Relaxed structures: Fm-3m Rb2Se(111) on Fd-3m Si(111)

3 cells of Rb2Se(111) on 7 of Si(111), with [1-21] along [2-31]; the film is strained by +3.8% and +3.8% in the plane and −3.2% along its normal. The learned potential PET-MAD placed the film on the substrate, for up to three pairs of terminations. DFT then relaxed up to 6 Å on each side of the interface, with the rest of the substrate held and the rest of the film rigid, and the same atoms of each slab alone.

The interface (7 H, 24 Rb, 12 Se and 112 Si atoms), relaxed in r2SCAN+rVV10:
155
Lattice="-1.9202 9.9774 0 -7.6806 -6.6516 0 0 0 56" pbc="T T F"
H -5.749 -3.32 6.801
H -7.669 0.006 6.801
H -3.829 0.006 6.801
H -9.589 3.332 6.801
H -5.749 3.332 6.801
H -1.909 3.332 6.801
H -3.829 6.657 6.801
Si -5.752 -3.322 8.295
Si -7.672 0.004 8.295
Si -3.832 0.004 8.295
Si -9.592 3.33 8.295
Si -5.752 3.33 8.295
Si -1.911 3.33 8.295
Si -3.832 6.655 8.295
Si -7.673 -2.215 9.051
Si -3.833 -2.215 9.051
Si -5.753 1.111 9.051
Si -1.913 1.111 9.051
Si -7.673 4.437 9.051
Si -3.833 4.437 9.051
Si -1.912 7.763 9.051
Si -7.671 -2.214 11.4
Si -3.831 -2.214 11.4
Si -5.751 1.112 11.4
Si -1.911 1.112 11.4
Si -7.671 4.438 11.4
Si -3.831 4.438 11.4
Si -1.911 7.764 11.4
Si -7.671 -4.431 12.18
Si -5.751 -1.106 12.18
Si -1.911 -1.106 12.18
Si -7.671 2.22 12.18
Si -3.831 2.22 12.18
Si -5.751 5.546 12.18
Si -1.91 5.546 12.18
Si -7.681 -4.434 14.526
Si -5.76 -1.109 14.526
Si -1.92 -1.109 14.526
Si -7.681 2.217 14.526
Si -3.84 2.217 14.526
Si -5.76 5.543 14.526
Si -1.92 5.543 14.526
Si -5.76 -3.326 15.31
Si -7.681 0 15.31
Si -3.84 0 15.31
Si 0 0 15.31
Si -5.76 3.326 15.31
Si -1.92 3.326 15.31
Si -3.84 6.652 15.31
Si -5.76 -3.326 17.662
Si -7.681 0 17.662
Si -3.84 0 17.662
Si 0 0 17.662
Si -5.76 3.326 17.662
Si -1.92 3.326 17.662
Si -3.84 6.652 17.662
Si -7.681 -2.217 18.446
Si -3.84 -2.217 18.446
Si -5.76 1.109 18.446
Si -1.92 1.109 18.446
Si -7.681 4.434 18.446
Si -3.84 4.434 18.446
Si -1.92 7.76 18.446
Si -7.681 -2.217 20.798
Si -3.84 -2.217 20.798
Si -5.76 1.109 20.798
Si -1.92 1.109 20.798
Si -7.681 4.434 20.798
Si -3.84 4.434 20.798
Si -1.92 7.76 20.798
Si -7.681 -4.434 21.582
Si -5.76 -1.109 21.582
Si -1.92 -1.109 21.582
Si -7.681 2.217 21.582
Si -3.84 2.217 21.582
Si -5.76 5.543 21.582
Si -1.92 5.543 21.582
Si -7.681 -4.434 23.933
Si -5.76 -1.109 23.933
Si -1.92 -1.109 23.933
Si -7.681 2.217 23.933
Si -3.84 2.217 23.933
Si -5.76 5.543 23.933
Si -1.92 5.543 23.933
Si -5.76 -3.326 24.717
Si -7.681 0 24.717
Si -3.84 0 24.717
Si 0 0 24.717
Si -5.76 3.326 24.717
Si -1.92 3.326 24.717
Si -3.84 6.652 24.717
Si -5.776 -3.294 27.081
Si -7.708 -0.027 27.082
Si -3.83 -0.002 27.072
Si -0.012 -0.011 27.072
Si -5.765 3.324 27.066
Si -1.891 3.318 27.084
Si -3.849 6.663 27.071
Si -5.777 1.095 27.806
Si -7.687 4.45 27.802
Si -3.829 4.429 27.803
Si -7.684 -2.22 27.948
Si -3.842 -2.215 27.881
Si -1.921 1.102 27.885
Si -1.928 7.758 27.884
Si -5.782 0.978 30.186
Si -7.784 4.51 30.184
Si -3.727 4.478 30.184
Si -7.686 -2.222 30.315
Si -3.899 -2.103 30.274
Si -1.801 1.095 30.276
Si -1.996 7.654 30.274
Si -7.707 2.223 30.433
Si -5.742 5.556 30.426
Si -3.845 2.187 30.451
Si -7.656 -4.406 31.241
Si -5.807 -1.108 31.241
Si -1.925 -1.111 31.169
Si -1.908 5.498 31.239
Rb -4.851 -3.513 33.489
Se -1.925 -1.12 33.506
Rb -7.984 0.869 33.493
Rb -2.529 2.611 33.5
Se -5.764 3.316 34.658
Se -7.681 -2.227 34.827
Rb -7.07 -5.595 35.376
Rb -5.078 -0.013 35.386
Rb -3.224 5.574 35.38
Rb -7.685 -2.231 37.961
Rb -1.924 -1.123 37.961
Rb -5.764 3.312 37.961
Se -7.044 -5.557 39.022
Se -5.124 -0.014 39.022
Se -3.204 5.529 39.022
Rb -4.485 -3.339 40.084
Rb -8.325 1.095 40.084
Rb -2.565 2.204 40.084
Rb -7.045 -5.557 42.429
Rb -5.125 -0.014 42.429
Rb -3.204 5.529 42.429
Se -4.484 -3.34 43.49
Se -8.324 1.094 43.49
Se -2.564 2.203 43.49
Rb -7.685 -2.231 44.552
Rb -1.925 -1.122 44.552
Rb -5.765 3.312 44.552
Rb -4.492 -3.344 46.896
Rb -8.333 1.091 46.896
Rb -2.572 2.199 46.896
Se -7.687 -2.228 47.991
Se -1.927 -1.12 47.991
Se -5.767 3.315 47.991
Rb -7.047 -5.554 49.029
Rb -5.127 -0.011 49.029
Rb -3.207 5.532 49.029

The strained slab of Fm-3m Rb2Se(111) alone (24 Rb and 12 Se atoms), relaxed in r2SCAN+rVV10:
36
Lattice="-1.9202 9.9774 0 -7.6806 -6.6516 0 0 0 28.8" pbc="T T F"
Rb -4.506 -3.345 6.626
Rb -8.351 1.1 6.605
Rb -2.579 2.192 6.617
Se -7.705 -2.234 7.687
Se -1.941 -1.126 7.684
Se -5.787 3.308 7.677
Rb -7.056 -5.558 8.782
Rb -5.146 -0.027 8.783
Rb -3.213 5.518 8.786
Rb -7.687 -2.24 11.127
Rb -1.927 -1.131 11.127
Rb -5.767 3.303 11.127
Se -7.047 -5.566 12.188
Se -5.127 -0.023 12.188
Se -3.207 5.52 12.188
Rb -4.488 -3.348 13.251
Rb -8.328 1.087 13.251
Rb -2.567 2.195 13.251
Rb -7.047 -5.565 15.595
Rb -5.127 -0.022 15.595
Rb -3.207 5.521 15.595
Se -4.487 -3.349 16.657
Se -8.327 1.086 16.657
Se -2.567 2.194 16.657
Rb -7.688 -2.239 17.719
Rb -1.927 -1.131 17.719
Rb -5.768 3.304 17.719
Rb -4.495 -3.352 20.063
Rb -8.335 1.082 20.063
Rb -2.575 2.191 20.063
Se -7.69 -2.237 21.157
Se -1.929 -1.128 21.157
Se -5.769 3.306 21.157
Rb -7.05 -5.563 22.195
Rb -5.13 -0.02 22.195
Rb -3.21 5.523 22.195
